Relaxed structures from a DFT study of Nb at the Σ5 (001) twist grain boundary in bcc Mo

They can include metastable forms and reference structures, such as a clean host or a free molecule. Learned potentials proposed many of the starting structures, and made any amorphous part.

A slab (Mo164Nb), relaxed in r2SCAN with the first 32 atoms held:
165
Lattice="9.9636 0 0 0 9.9636 0 0 0 38.3" pbc="T T F"
Mo 6.091 0.108 15.738
Mo 8.925 0.887 15.743
Mo 5.013 2.987 15.703
Mo 1.109 5.09 15.738
Mo 3.943 5.869 15.743
Mo 0.031 7.969 15.703
Mo 1.841 2.189 15.95
Mo 8.189 3.787 15.952
Mo 6.823 7.171 15.95
Mo 3.207 8.769 15.952
Mo 3.747 1.057 17.239
Mo 6.282 4.921 17.241
Mo 8.729 6.039 17.239
Mo 1.3 9.903 17.241
Mo 6.525 2.136 17.725
Mo 3.495 3.86 17.706
Mo 1.543 7.118 17.725
Mo 8.477 8.842 17.706
Mo 9.441 1.721 18.032
Mo 0.591 4.265 18.031
Mo 4.458 6.703 18.032
Mo 5.572 9.247 18.031
Mo 1.653 2.368 19.405
Mo 8.374 3.621 19.4
Mo 6.635 7.35 19.405
Mo 3.392 8.603 19.4
Mo 7.506 0.505 19.589
Mo 4.61 1.551 19.585
Mo 5.417 4.436 19.588
Mo 2.524 5.487 19.589
Mo 9.592 6.533 19.585
Mo 0.435 9.418 19.588
Mo 8.78 1.109 6.5
Mo 2.246 1.885 6.504
Mo 4.792 3.1 6.501
Mo 8.227 3.88 6.504
Mo 0.806 5.091 6.5
Mo 4.243 5.867 6.501
Mo 6.786 7.078 6.504
Mo 0.257 7.859 6.501
Mo 2.804 9.075 6.504
Mo 6.233 9.849 6.5
Mo 1.017 0.008 7.944
Mo 4.032 0.987 7.944
Mo 6.993 1.999 7.941
Mo 0.048 2.98 7.94
Mo 3.008 3.991 7.943
Mo 6.025 4.974 7.946
Mo 8.988 5.984 7.946
Mo 2.041 6.968 7.943
Mo 5.001 7.979 7.94
Mo 8.02 8.959 7.941
Mo 6.014 0.001 9.538
Mo 8.999 0.994 9.538
Mo 2.029 1.992 9.55
Mo 5.012 2.988 9.534
Mo 8.007 3.983 9.549
Mo 1.026 4.986 9.538
Mo 4.024 5.973 9.538
Mo 7.006 6.976 9.549
Mo 0.038 7.971 9.534
Mo 3.021 8.967 9.55
Mo 4.015 0.996 11.111
Mo 7.005 1.995 11.098
Mo 0.035 2.988 11.098
Mo 3.024 3.982 11.099
Mo 6.018 4.98 11.109
Mo 8.995 5.979 11.109
Mo 2.025 6.977 11.099
Mo 5.015 7.97 11.098
Mo 8.008 8.964 11.098
Mo 1.034 9.962 11.11
Mo 6.013 0.007 12.674
Mo 9 0.988 12.675
Mo 2.018 1.996 12.721
Mo 5.014 2.99 12.665
Mo 8.016 3.981 12.72
Mo 1.026 4.992 12.673
Mo 4.023 5.967 12.674
Mo 6.997 6.978 12.721
Mo 0.035 7.969 12.665
Mo 3.032 8.962 12.721
Mo 7.006 2.013 14.229
Mo 0.034 2.987 14.222
Mo 3.026 3.965 14.23
Mo 2.024 6.994 14.23
Mo 5.016 7.972 14.222
Mo 8.007 8.947 14.229
Mo 1.073 0.007 14.261
Mo 3.977 0.988 14.26
Mo 6.051 4.991 14.26
Mo 8.962 5.968 14.259
Mo 2.523 0.504 21.055
Mo 9.501 1.539 21.055
Mo 6.526 2.495 21.067
Mo 3.499 3.497 21.067
Mo 0.528 4.457 21.056
Mo 7.504 5.486 21.055
Mo 4.519 6.517 21.057
Mo 1.546 7.475 21.069
Mo 8.483 8.478 21.064
Mo 5.512 9.436 21.056
Mo 1.529 2.488 22.618
Mo 8.499 3.504 22.623
Mo 6.51 7.471 22.622
Mo 3.517 8.485 22.617
Mo 7.504 0.506 22.654
Mo 4.519 1.504 22.659
Mo 5.509 4.492 22.658
Mo 2.522 5.487 22.659
Mo 9.5 6.483 22.657
Mo 0.527 9.473 22.656
Mo 2.523 0.504 24.198
Mo 9.497 1.508 24.2
Mo 6.511 2.5 24.202
Mo 3.518 3.492 24.208
Mo 0.53 4.491 24.199
Mo 7.502 5.485 24.2
Mo 4.516 6.487 24.203
Mo 1.531 7.481 24.2
Mo 8.501 8.474 24.202
Mo 5.513 9.473 24.201
Mo 7.5 0.51 25.783
Mo 4.524 1.506 25.803
Mo 1.533 2.494 25.777
Mo 8.5 3.493 25.799
Mo 5.518 4.493 25.804
Mo 2.522 5.49 25.809
Mo 9.499 6.482 25.8
Mo 6.51 7.482 25.786
Mo 3.515 8.48 25.789
Mo 0.528 9.468 25.798
Mo 2.521 0.492 27.339
Mo 6.504 2.506 27.336
Mo 0.528 4.513 27.341
Mo 7.498 5.484 27.345
Mo 1.542 7.478 27.319
Mo 8.52 8.467 27.343
Mo 5.506 9.477 27.35
Mo 9.496 1.508 27.351
Mo 3.522 3.493 27.353
Mo 4.51 6.479 27.352
Mo 7.486 0.507 28.913
Mo 1.531 2.504 28.899
Mo 6.514 7.477 28.907
Mo 4.496 1.518 28.976
Mo 8.502 3.478 28.982
Mo 5.524 4.506 28.993
Mo 2.512 5.489 29.005
Mo 9.521 6.496 28.971
Mo 3.507 8.459 28.98
Mo 0.555 9.468 28.963
Mo 1.496 7.48 30.32
Mo 2.502 0.626 30.412
Mo 6.554 2.404 30.406
Mo 3.443 3.505 30.427
Mo 0.55 4.345 30.425
Mo 7.495 5.596 30.412
Mo 4.622 6.502 30.431
Mo 9.528 1.485 30.491
Mo 8.425 8.527 30.479
Mo 5.557 9.431 30.476
Mo 1.507 2.496 31.806
Mo 6.51 7.478 31.815
Nb 7.542 0.516 31.914
